Relaxed structures: Ti4GaAlN2

In Ti4GaAlN2, every Ti atom was replaced by V or Hf. Each began in the structure of Ti4GaAlN2, and the atoms and the lattice relaxed within its symmetry.

Ti4GaAlN2 (P-6m2), relaxed in WC (GPAW):
{"group": "P-6m2", "cell": {"a": 2.98, "c": 13.381}, "sites": [["Al", "1b", 0, 0, 0.5], ["Ga", "1e", "2/3", "1/3", 0], ["N", "2h", "1/3", "2/3", 0.2471], ["Ti", "2g", 0, 0, 0.1615], ["Ti", "2i", "2/3", "1/3", 0.3333]]}

Ti4GaAlN2 (P-6m2), relaxed in HSE06 (our DFT code):
{"group": "P-6m2", "cell": {"a": 2.969, "c": 13.44}, "sites": [["Al", "1b", 0, 0, 0.5], ["Ga", "1e", "2/3", "1/3", 0], ["N", "2h", "1/3", "2/3", 0.2475], ["Ti", "2g", 0, 0, 0.1621], ["Ti", "2i", "2/3", "1/3", 0.3337]]}

V4GaAlN2 (P-6m2), relaxed in PBEsol (our DFT code):
{"group": "P-6m2", "cell": {"a": 2.862, "c": 12.835}, "sites": [["Al", "1b", 0, 0, 0.5], ["Ga", "1e", "2/3", "1/3", 0], ["N", "2h", "1/3", "2/3", 0.248], ["V", "2g", 0, 0, 0.1633], ["V", "2i", "2/3", "1/3", 0.3324]]}

V4GaAlN2 (P-6m2), relaxed in OFR2 (VASP):
{"group": "P-6m2", "cell": {"a": 2.858, "c": 12.906}, "sites": [["Al", "1b", 0, 0, 0.5], ["Ga", "1e", "2/3", "1/3", 0], ["N", "2h", "1/3", "2/3", 0.2479], ["V", "2g", 0, 0, 0.1617], ["V", "2i", "2/3", "1/3", 0.3339]]}

V4GaAlN2 (P-6m2), relaxed in r2SCAN+SOC (our DFT code):
{"group": "P-6m2", "cell": {"a": 2.862, "c": 12.969}, "sites": [["Al", "1b", 0, 0, 0.5], ["Ga", "1e", "2/3", "1/3", 0], ["N", "2h", "1/3", "2/3", 0.248], ["V", "2g", 0, 0, 0.1622], ["V", "2i", "2/3", "1/3", 0.3338]]}

V4GaAlN2 (P-6m2), relaxed in HSE06 (our DFT code):
{"group": "P-6m2", "cell": {"a": 2.869, "c": 12.74}, "sites": [["Al", "1b", 0, 0, 0.5], ["Ga", "1e", "2/3", "1/3", 0], ["N", "2h", "1/3", "2/3", 0.2482], ["V", "2g", 0, 0, 0.1643], ["V", "2i", "2/3", "1/3", 0.3319]]}

Hf4GaAlN2 (P-6m2), relaxed in WC (GPAW):
{"group": "P-6m2", "cell": {"a": 3.185, "c": 14.023}, "sites": [["Al", "1b", 0, 0, 0.5], ["Ga", "1e", "2/3", "1/3", 0], ["Hf", "2g", 0, 0, 0.1572], ["Hf", "2i", "2/3", "1/3", 0.3373], ["N", "2h", "1/3", "2/3", 0.2467]]}

Hf4GaAlN2 (P-6m2), relaxed in OFR2 (VASP):
{"group": "P-6m2", "cell": {"a": 3.176, "c": 13.965}, "sites": [["Al", "1b", 0, 0, 0.5], ["Ga", "1e", "2/3", "1/3", 0], ["Hf", "2g", 0, 0, 0.1565], ["Hf", "2i", "2/3", "1/3", 0.3371], ["N", "2h", "1/3", "2/3", 0.2461]]}

Hf4GaAlN2 (P-6m2), relaxed in r2SCAN+SOC (our DFT code):
{"group": "P-6m2", "cell": {"a": 3.191, "c": 14.036}, "sites": [["Al", "1b", 0, 0, 0.5], ["Ga", "1e", "2/3", "1/3", 0], ["Hf", "2g", 0, 0, 0.1566], ["Hf", "2i", "2/3", "1/3", 0.3375], ["N", "2h", "1/3", "2/3", 0.2462]]}

Hf4GaAlN2 (P-6m2), relaxed in HSE06 (our DFT code):
{"group": "P-6m2", "cell": {"a": 3.196, "c": 14.054}, "sites": [["Al", "1b", 0, 0, 0.5], ["Ga", "1e", "2/3", "1/3", 0], ["Hf", "2g", 0, 0, 0.1572], ["Hf", "2i", "2/3", "1/3", 0.3377], ["N", "2h", "1/3", "2/3", 0.2466]]}

Hf4GaAlN2 (P-6m2), held on the lattice of Ti4GaAlN2, relaxed in r2SCAN (our DFT code):
{"group": "P-6m2", "cell": {"a": 2.987, "c": 13.437}, "sites": [["Al", "1b", 0, 0, 0.5], ["Ga", "1e", "2/3", "1/3", 0], ["Hf", "2g", 0, 0, 0.1537], ["Hf", "2i", "2/3", "1/3", 0.3419], ["N", "2h", "1/3", "2/3", 0.2473]]}

Hf4GaAlN2 (P-6m2), held on the lattice of Ti4GaAlN2, relaxed in PBEsol (our DFT code):
{"group": "P-6m2", "cell": {"a": 2.971, "c": 13.36}, "sites": [["Al", "1b", 0, 0, 0.5], ["Ga", "1e", "2/3", "1/3", 0], ["Hf", "2g", 0, 0, 0.1541], ["Hf", "2i", "2/3", "1/3", 0.3416], ["N", "2h", "1/3", "2/3", 0.2475]]}

Hf4GaAlN2 (P-6m2), held on the lattice of Ti4GaAlN2, relaxed in OFR2 (VASP):
{"group": "P-6m2", "cell": {"a": 2.978, "c": 13.385}, "sites": [["Al", "1b", 0, 0, 0.5], ["Ga", "1e", "2/3", "1/3", 0], ["Hf", "2g", 0, 0, 0.1536], ["Hf", "2i", "2/3", "1/3", 0.3416], ["N", "2h", "1/3", "2/3", 0.2472]]}

Hf4GaAlN2 (P-6m2), held on the lattice of Ti4GaAlN2, relaxed in r2SCAN+SOC (our DFT code):
{"group": "P-6m2", "cell": {"a": 2.987, "c": 13.437}, "sites": [["Al", "1b", 0, 0, 0.5], ["Ga", "1e", "2/3", "1/3", 0], ["Hf", "2g", 0, 0, 0.1538], ["Hf", "2i", "2/3", "1/3", 0.3419], ["N", "2h", "1/3", "2/3", 0.2473]]}

Hf4GaAlN2 (P-6m2), held on the lattice of Ti4GaAlN2, relaxed in HSE06 (our DFT code):
{"group": "P-6m2", "cell": {"a": 2.969, "c": 13.443}, "sites": [["Al", "1b", 0, 0, 0.5], ["Ga", "1e", "2/3", "1/3", 0], ["Hf", "2g", 0, 0, 0.1545], ["Hf", "2i", "2/3", "1/3", 0.3422], ["N", "2h", "1/3", "2/3", 0.2478]]}
